Relaxed point defects in RbHS (P21/m)

Each is one defect in a periodic cell, named by the atoms that it adds and removes. Nearby atoms may have rearranged, and its site needn't be the most stable one. Unless it was free, the lattice is the bulk crystal's, which may come from another functional.

Cl in place of one S atom (ClH16Rb16S15, charge +1), loosely relaxed in r2SCAN+rVV10:
48
Lattice="0 -10.2433 0 8.9908 -5.1217 -0.056 -2.8 0 13.3583" pbc="T T T"
H 1.937 -6.334 0.646
H 6.501 -11.528 0.692
H 6.44 -6.338 0.687
H 1.945 -1.264 0.744
S 2.998 -6.427 1.471
S 7.486 -6.406 1.533
S 2.949 -11.519 1.642
S 7.504 -11.539 1.591
Rb 5.222 -8.983 1.659
Rb 5.181 -3.82 1.724
Rb 0.683 -8.955 1.766
Rb 0.689 -3.844 1.8
Rb 2.696 -6.453 4.687
Rb 7.027 -11.599 4.924
Rb 7.09 -6.362 4.861
Rb 2.569 -11.416 4.964
S 4.844 -8.963 5.034
S 4.708 -3.832 5.09
Cl 0.327 -8.894 5.219
S 0.307 -4.013 5.324
H 5.753 -8.868 6.022
H 5.614 -14.08 6.086
H 1.225 -3.416 6.11
H 0.759 -5.464 6.723
H 0.86 -7.479 6.764
H 5.051 -6.503 7.139
H 5.06 -11.738 7.276
H 0.499 -1.437 7.333
S 1.19 -6.474 7.667
S 1.489 -11.691 8.245
S 6.009 -11.674 8.23
S 5.913 -6.499 8.173
Rb 3.724 -9.12 8.321
Rb -0.838 -9.176 8.438
Rb 3.72 -3.951 8.418
Rb -0.958 -3.877 8.517
Rb 5.462 -11.654 11.592
Rb 0.98 -11.642 11.63
S 3.177 -9.071 11.649
Rb 0.987 -6.52 11.56
Rb 5.488 -6.506 11.56
S -1.294 -9.061 11.741
S 3.16 -3.951 11.728
S -1.322 -3.96 11.8
H 4.226 -9.036 12.492
H 4.172 -4.054 12.611
H -0.311 -9.097 12.661
H -0.305 -4.003 12.681

Cl in place of one S atom (ClH16Rb16S15, charge -1), relaxed in r2SCAN+rVV10:
48
Lattice="0 -10.2433 0 8.9908 -5.1217 -0.056 -2.8 0 13.3583" pbc="T T T"
H 6.611 -6.144 0.515
H 6.443 -11.53 0.576
H 2.075 -11.314 0.603
H 2.118 -6.249 0.593
S 7.459 -11.47 1.456
S 7.473 -6.35 1.531
S 3.002 -11.447 1.572
Rb 0.663 -8.898 1.689
Rb 5.2 -8.859 1.674
S 2.924 -6.38 1.666
Rb 0.703 -3.768 1.651
Rb 5.142 -3.812 1.755
Rb 6.804 -11.523 4.743
Rb 2.311 -11.387 4.925
Cl 0.025 -8.978 4.882
Rb 6.818 -6.278 4.866
S 0.025 -3.704 4.907
S 4.625 -8.922 4.985
S 4.468 -3.795 5.042
Rb 2.269 -6.469 5.155
H 1.042 -3.715 5.791
H 5.622 -8.837 5.887
H 5.409 -13.845 5.987
H -0.294 -6.336 6.573
H 0.302 -6.438 7.075
H 4.937 -11.765 7.343
H 5.194 -6.609 7.616
H 0.47 -1.5 7.561
S 6.015 -11.706 8.146
S 1.646 -11.697 8.217
Rb -0.455 -8.91 8.239
S 6.405 -6.526 8.206
Rb 3.88 -9.101 8.415
Rb -0.524 -4.178 8.377
S 1.93 -6.568 8.491
Rb 3.865 -4.071 8.479
Rb 1.08 -11.677 11.531
Rb 5.643 -11.714 11.48
Rb 5.568 -6.589 11.472
Rb 1.198 -6.622 11.604
S -1.186 -9.138 11.714
S -1.145 -4.022 11.743
S 3.385 -9.175 11.777
S 3.328 -3.966 11.853
H -0.119 -4.151 12.606
H -0.237 -9.119 12.67
H 4.299 -14.164 12.784
H 4.177 -9.558 12.799

Cl in place of one S atom (ClH16Rb16S15, atomic moments summing to 0.6 μB), loosely relaxed in r2SCAN+rVV10:
48
Lattice="0 -10.2433 0 8.9908 -5.1217 -0.056 -2.8 0 13.3583" pbc="T T T"
H 6.469 -11.512 0.585
H 6.496 -6.334 0.574
H 1.989 -6.412 0.655
H 1.943 -1.318 0.699
S 7.441 -11.571 1.514
S 7.454 -6.444 1.514
S 2.941 -11.535 1.604
S 2.933 -6.463 1.615
Rb 0.636 -8.991 1.686
Rb 5.185 -8.983 1.658
Rb 5.126 -3.873 1.732
Rb 0.66 -3.881 1.762
Rb 6.909 -11.703 4.845
Rb 6.908 -6.353 4.844
Rb 2.433 -11.409 4.956
Cl 0.125 -9.035 4.958
S 4.795 -9.016 5.006
Rb 2.434 -6.628 4.97
S 4.467 -3.898 5.043
S 0.124 -3.902 5.134
H 1.312 -3.762 5.756
H 5.738 -9.065 5.966
H 5.395 -3.841 6.018
H 0.202 -5.554 6.38
H 0.657 -6.036 7.089
H 4.972 -11.643 7.401
H 5.137 -6.53 7.356
H 0.615 -1.548 7.397
S 6.078 -11.652 8.17
S 6.198 -6.47 8.185
S 1.64 -11.65 8.26
Rb -0.57 -9.007 8.266
S 1.648 -6.506 8.306
Rb 3.834 -9.036 8.368
Rb -0.683 -3.972 8.531
Rb 3.832 -3.979 8.466
Rb 5.544 -11.675 11.523
Rb 5.538 -6.507 11.521
Rb 1.029 -11.646 11.6
Rb 1.056 -6.542 11.596
S -1.22 -9.074 11.68
S 3.277 -9.094 11.7
S -1.265 -3.961 11.828
S 3.238 -3.96 11.794
H 4.271 -9.143 12.608
H -0.299 -9.145 12.66
H -0.243 -4.032 12.702
H 4.194 -3.953 12.742
